Relaxed structures: Fm-3m Rh(111) on Fm-3m Rb2TeCl6(111)

7 cells of Rh(111) on 1 of Rb2TeCl6(111), with [3-1-2] along [10-1]; the film is strained by +1.0% and +1.0% in the plane and −0.4% along its normal. The learned potential PET-MAD placed the film on the substrate, for up to three pairs of terminations. DFT then relaxed up to 6 Å on each side of the interface, with the rest of the substrate held and the rest of the film rigid, and the same atoms of each slab alone.

The interface (Cl24Rb8Rh42Te4), relaxed in r2SCAN+rVV10:
78
Lattice="7.1728 0 0 -3.5864 6.2118 0 0 0 48" pbc="T T F"
Cl 1.83 1.064 6.53
Cl 5.35 1.055 6.536
Cl 3.591 4.108 6.52
Rb 0.004 4.142 6.801
Te 0.007 0.001 7.939
Cl 0.004 2.054 9.471
Rb 3.587 2.071 9.514
Cl -1.8 5.184 9.472
Cl 1.812 5.183 9.469
Rb 0 0 12.414
Cl -1.79 3.108 12.412
Cl 1.79 3.108 12.412
Cl 0 6.208 12.412
Te 3.586 2.071 13.878
Cl 1.79 1.033 15.345
Cl 5.383 1.033 15.345
Rb 0 4.141 15.343
Cl 3.586 4.145 15.345
Cl 0 2.067 18.268
Rb 3.586 2.071 18.271
Cl -1.796 5.178 18.268
Cl 1.796 5.178 18.268
Te 0 4.141 19.735
Rb 0 0 21.199
Cl 3.586 0.004 21.202
Cl 1.796 3.104 21.202
Cl 5.376 3.104 21.202
Rb -0.138 4.549 23.932
Cl 3.817 4.719 23.97
Cl 1.532 1.876 24.808
Cl 5.202 1.179 24.98
Te -0.064 1.11 26.502
Rb 3.585 3.53 26.756
Cl 1.858 6.02 28.378
Cl 2.025 1.307 28.485
Cl -1.139 3.948 28.877
Rh 1.408 0.747 30.714
Rh -0.631 2.472 30.744
Rh 4.463 4.276 30.724
Rh 2.426 6.046 30.678
Rh 3.961 1.607 30.755
Rh 1.954 3.382 30.756
Rh -0.106 5.172 30.762
Rh -0.131 1.024 32.824
Rh 2.965 4.577 32.824
Rh 4.478 0.118 32.854
Rh 2.439 1.911 32.884
Rh 4.997 2.782 32.886
Rh 0.393 3.679 32.896
Rh -1.671 5.467 32.874
Rh 2.944 0.432 35.022
Rh 5.514 1.315 35.035
Rh 0.906 2.204 35.024
Rh 3.464 3.093 35.026
Rh -1.148 3.973 35.029
Rh 1.409 4.876 35.031
Rh -3.203 5.745 35.023
Rh 1.413 0.719 37.22
Rh 3.974 1.607 37.22
Rh -0.637 2.494 37.22
Rh 1.925 3.381 37.22
Rh 4.487 4.269 37.22
Rh -0.124 5.156 37.22
Rh 2.437 6.044 37.22
Rh 4.489 0.123 39.375
Rh -0.122 1.011 39.375
Rh 2.44 1.898 39.375
Rh 5.001 2.785 39.375
Rh 0.39 3.673 39.375
Rh 2.952 4.56 39.375
Rh -1.659 5.448 39.375
Rh 2.954 0.421 41.498
Rh 5.515 1.308 41.498
Rh 0.904 2.195 41.498
Rh 3.466 3.083 41.498
Rh -1.145 3.97 41.498
Rh 1.417 4.858 41.498
Rh -3.195 5.745 41.498

The strained slab of Fm-3m Rh(111) alone (Rh42), relaxed in r2SCAN+rVV10:
42
Lattice="7.1728 0 0 -3.5864 6.2118 0 0 0 24" pbc="T T F"
Rh 1.431 0.743 6.627
Rh 3.991 1.629 6.627
Rh -0.619 2.517 6.627
Rh 1.942 3.405 6.627
Rh 4.504 4.292 6.627
Rh -0.106 5.181 6.626
Rh 2.454 6.066 6.626
Rh 4.502 0.152 8.749
Rh -0.109 1.04 8.748
Rh 2.452 1.927 8.749
Rh 5.014 2.815 8.749
Rh 0.403 3.701 8.749
Rh 2.965 4.59 8.749
Rh -1.646 5.476 8.749
Rh 2.965 0.45 10.902
Rh 5.527 1.337 10.903
Rh 0.916 2.225 10.902
Rh 3.478 3.112 10.902
Rh -1.133 3.999 10.904
Rh 1.428 4.886 10.903
Rh -3.183 5.774 10.904
Rh 1.427 0.748 13.096
Rh 3.989 1.635 13.096
Rh -0.622 2.522 13.096
Rh 1.94 3.41 13.096
Rh 4.501 4.297 13.096
Rh -0.11 5.185 13.096
Rh 2.452 6.072 13.096
Rh 4.504 0.152 15.251
Rh -0.107 1.039 15.251
Rh 2.454 1.926 15.251
Rh 5.016 2.814 15.251
Rh 0.405 3.701 15.251
Rh 2.967 4.589 15.251
Rh -1.644 5.476 15.251
Rh 2.968 0.449 17.374
Rh 5.53 1.336 17.374
Rh 0.919 2.224 17.374
Rh 3.481 3.111 17.374
Rh -1.131 3.999 17.374
Rh 1.431 4.886 17.374
Rh -3.18 5.773 17.374
